Relaxed structures: I41/a SrZnF4(112) on Fd-3m Si(111)

1 cell of SrZnF4(112) on 4 of Si(111), with [11-1] along [1-21]; the film is strained by +0.1% and −4.1% in the plane and +2.3% along its normal. The learned potential PET-MAD placed the film on the substrate, for up to three pairs of terminations. DFT then relaxed up to 6 Å on each side of the interface, with the rest of the substrate held and the rest of the film rigid, and the same atoms of each slab alone.

The interface (48 F, 4 H, 64 Si, 12 Sr and 12 Zn atoms), relaxed in r2SCAN+rVV10:
140
Lattice="0 6.6516 0 -7.6806 0 0 0 0 60.48" pbc="T T F"
H -7.669 0.006 7.614
H -3.829 0.006 7.614
H -5.749 3.332 7.614
H -1.909 3.332 7.614
Si -7.672 0.004 9.108
Si -3.832 0.004 9.108
Si -5.752 3.33 9.108
Si -1.912 3.33 9.108
Si -5.753 1.111 9.864
Si -1.913 1.111 9.864
Si -7.673 4.437 9.864
Si -3.833 4.437 9.864
Si -5.751 1.112 12.213
Si -1.911 1.112 12.213
Si -7.671 4.438 12.213
Si -3.831 4.438 12.213
Si -7.671 2.22 12.993
Si -3.831 2.22 12.993
Si -5.751 5.546 12.993
Si -1.911 5.546 12.993
Si -3.84 2.217 15.34
Si 0 2.217 15.34
Si -5.76 5.543 15.34
Si -1.92 5.543 15.34
Si -3.84 0 16.123
Si 0 0 16.123
Si -5.76 3.326 16.123
Si -1.92 3.326 16.123
Si -3.84 0 18.475
Si 0 0 18.475
Si -5.76 3.326 18.475
Si -1.92 3.326 18.475
Si -5.76 1.109 19.259
Si -1.92 1.109 19.259
Si -3.84 4.434 19.259
Si 0 4.434 19.259
Si -5.76 1.109 21.611
Si -1.92 1.109 21.611
Si -3.84 4.434 21.611
Si 0 4.434 21.611
Si -3.84 2.217 22.395
Si 0 2.217 22.395
Si -5.76 5.543 22.395
Si -1.92 5.543 22.395
Si -3.84 2.217 24.746
Si 0 2.217 24.746
Si -5.76 5.543 24.746
Si -1.92 5.543 24.746
Si -3.84 0 25.53
Si 0 0 25.53
Si -5.76 3.326 25.53
Si -1.92 3.326 25.53
Si -3.869 0.02 27.879
Si -0.017 0 27.889
Si -5.802 3.312 27.875
Si -1.934 3.337 27.89
Si -3.889 4.444 28.606
Si -5.79 1.106 28.707
Si -1.941 1.118 28.67
Si -0.012 4.441 28.701
Si -3.97 4.47 30.936
Si -1.906 1.135 31.034
Si -5.828 1.056 31.078
Si -7.652 4.411 31.067
Si -1.984 5.503 31.594
Si -3.891 2.245 31.652
Si -0.009 2.218 31.942
Si -5.793 5.54 32.02
F -2.148 5.411 33.243
F -3.904 2.432 33.306
Zn -0.254 2.393 34.287
Zn -5.735 5.715 34.426
F -0.133 4.198 34.949
F -4.091 0.082 35.098
F -7.098 0.393 35.123
F -1.81 1.797 35.275
Sr -1.661 6.011 35.481
Sr -4.211 2.378 35.73
F -5.31 4.521 35.91
F -2.642 4.161 36.587
F -6.467 2.328 37.009
F -2.245 0.353 37.648
F -3.878 2.547 38.16
F -5.511 6.554 38.157
F -0.436 5.106 38.271
Zn -2.152 4.083 38.419
Sr -5.813 4.171 38.369
Sr -7.658 0.912 38.495
Zn -3.844 0.635 38.653
F -3.566 5.068 39.318
F -1.357 2.671 39.41
F -6.066 2.23 39.86
F -3.539 0.867 40.489
F -6.081 4.873 40.949
F -0.269 0.544 40.995
F -1.606 4.581 41.513
Zn -5.803 2.203 41.758
Sr -1.907 2.2 41.801
Sr -3.86 5.511 41.82
Zn -7.644 5.509 41.861
F -4.16 3.131 42.113
F -5.491 0.516 42.628
F -7.365 2.833 42.675
F -2.225 0.193 43.131
F -7.379 5.482 43.76
F -2.241 2.836 44.22
F -4.11 5.159 44.265
F -5.446 2.544 44.784
Zn -1.962 0.166 45.029
Sr -5.747 0.163 45.071
Zn -3.803 3.472 45.131
Sr -0.019 3.474 45.091
F -0.319 1.094 45.383
F -3.525 0.796 45.945
F -1.651 5.131 45.898
F -6.066 4.807 46.401
F -3.539 3.445 47.03
F -6.081 0.799 47.49
F -0.269 3.122 47.535
F -1.678 0.565 47.963
Zn -5.941 4.765 48.308
Sr -1.895 4.794 48.296
Zn -7.673 1.374 48.414
Sr -3.902 1.463 48.393
F -4.251 5.634 48.842
F -7.418 5.663 49.116
F -5.549 3.121 49.198
F -2.351 2.858 49.681
F -7.577 1.567 50.314
F -2.187 5.679 50.534
F -4.398 0.993 50.76
Zn -4.01 5.755 51.042
F -5.787 5.194 51.354
Zn -2.023 2.816 51.59
Sr -5.853 2.757 51.674
Sr -0.232 6.292 51.813
F -3.607 3.915 52.006
F -0.454 3.835 52.057
F -2.034 1.14 52.41
F -6.521 1.036 53.026

The strained slab of I41/a SrZnF4(112) alone (48 F, 12 Sr and 12 Zn atoms), relaxed in r2SCAN+rVV10:
72
Lattice="0 6.6516 0 -7.6806 0 0 0 0 33.6" pbc="T T F"
F -3.357 4.718 7.228
F -0.194 4.591 7.835
F -1.75 1.916 8.232
F -6.294 1.829 8.303
Sr -1.974 6.113 8.444
Sr -4.036 2.993 8.564
Zn -0.192 2.945 8.698
F -4.095 0.552 8.885
Zn -5.867 6.65 9.239
F -5.499 4.754 9.492
F -0.014 0.013 9.752
F -2.314 4.178 9.933
F -7.556 2.878 10.604
F -4.385 2.621 11.011
F -2.491 0.045 11.165
F -5.617 0.111 11.426
Zn -2.237 4.384 11.835
Sr -5.998 4.282 11.866
Sr -0.314 0.932 11.967
Zn -3.933 1.034 11.954
F -0.547 5.157 12.322
F -2.036 2.574 12.635
F -3.825 4.872 12.803
F -6.341 2.281 13.227
F -3.814 0.918 13.856
F -6.356 4.924 14.316
F -0.544 0.595 14.362
F -1.881 4.632 14.88
Zn -6.078 2.253 15.125
Sr -2.182 2.251 15.168
Sr -4.135 5.562 15.187
Zn -0.238 5.56 15.228
F -4.435 3.182 15.48
F -5.766 0.567 15.995
F -7.64 2.884 16.042
F -2.501 0.243 16.498
F -7.654 5.533 17.127
F -2.516 2.886 17.587
F -4.385 5.21 17.632
F -5.722 2.595 18.151
Sr -6.022 0.214 18.438
Zn -2.237 0.216 18.396
Zn -4.078 3.523 18.498
Sr -0.294 3.525 18.457
F -0.594 1.144 18.75
F -3.8 0.846 19.312
F -1.926 5.181 19.265
F -6.341 4.858 19.768
F -3.814 3.496 20.397
F -6.356 0.849 20.857
F -0.544 3.173 20.902
F -1.953 0.616 21.33
Zn -6.216 4.816 21.675
Sr -2.17 4.845 21.663
Zn -0.267 1.424 21.781
Sr -4.177 1.513 21.759
F -4.526 5.685 22.209
F -0.012 5.713 22.483
F -5.824 3.172 22.565
F -2.626 2.909 23.047
F -0.171 1.618 23.681
F -2.462 5.73 23.901
F -4.673 1.043 24.127
Zn -4.285 5.806 24.409
F -6.063 5.245 24.721
Sr -6.128 2.808 25.041
Zn -2.299 2.867 24.957
Sr -0.507 6.343 25.18
F -0.729 3.886 25.423
F -3.883 3.965 25.373
F -2.309 1.191 25.777
F -6.796 1.087 26.393
